Computed properties of NaCuTiN2 (P-4m2)

NaCuTiN2 was modelled from KCuTiN2 (P-4m2; itself a randomly generated crystal) by replacing K by Na.

Method
We optimised the atoms and lattice with plane-wave PBEsol in Quantum ESPRESSO, keeping the symmetry. We then ran G0W0@PBE (VASP) and RPBE+U (VASP; U = 5.2 eV on Cu d) on the result. For comparison we relaxed it with the machine-learned potential MACE-MPA-0+D3(BJ).

The G0W0@PBE k-mesh misses a band edge, which was reached by a step of 0.24 eV along the PBEsol bands.

Structure
{"space_group": "P-4m2 (No. 115)", "abc_angstrom": [3.53, 3.53, 5.513], "angles": [90, 90, 90], "sites": [["N", "2g", 0.5, 0, 0.3278], ["Na", "1a", 0, 0, 0], ["Ti", "1c", 0.5, 0.5, 0.5], ["Cu", "1d", 0, 0, 0.5]]}

Properties
Property | Method and value
Band gap (eV) | PBEsol gives 1.11, G0W0@PBE gives 1.55, RPBE+U gives 1.32
Formation energy (eV/atom) | PBEsol gives −0.656, MACE-MPA-0+D3(BJ) gives −0.582
Volume per atom (Å³) | PBEsol gives 13.74, MACE-MPA-0+D3(BJ) gives 13.83
Mean static permittivity | PBEsol gives 15.8
Bulk modulus (GPa) | MACE-MPA-0+D3(BJ) gives 74
Harmonic-mean electron mass (m_e) | RPBE+U gives 0.914
Harmonic-mean hole mass (m_e) | RPBE+U gives 1.41
Mean electronic permittivity | PBEsol gives 7.69, RPBE+U gives 7.09

In PBEsol the gap is indirect; the valence edge is mainly N p and Cu d. The hybrid PBE0 in the program VASP disagrees on the band gap, giving 2.81 eV.

Stability
At 0 K, PBEsol finds no imaginary vibration at the zone centre.

Computing times, on virtual CPUs of a shared server
Method | k-points | One run
PBEsol (Quantum ESPRESSO) | 7×7×4 | 1.8 min on 1 CPU
RPBE+U (VASP) | 7×7×4 | not given
SCAN (GPAW) | 7×7×4 | not given
PBE0 (VASP) | 4×4×2 | not given
G0W0@PBE (VASP) | 3×3×2 | not given
MACE-MPA-0+D3(BJ) | n/a | under 1 s on 1 CPU
One run is the wall time to compute the 5-atom cell from scratch, at fixed geometry with those k-points, plus any analysis of its bands, orbitals and charges, which differs between methods.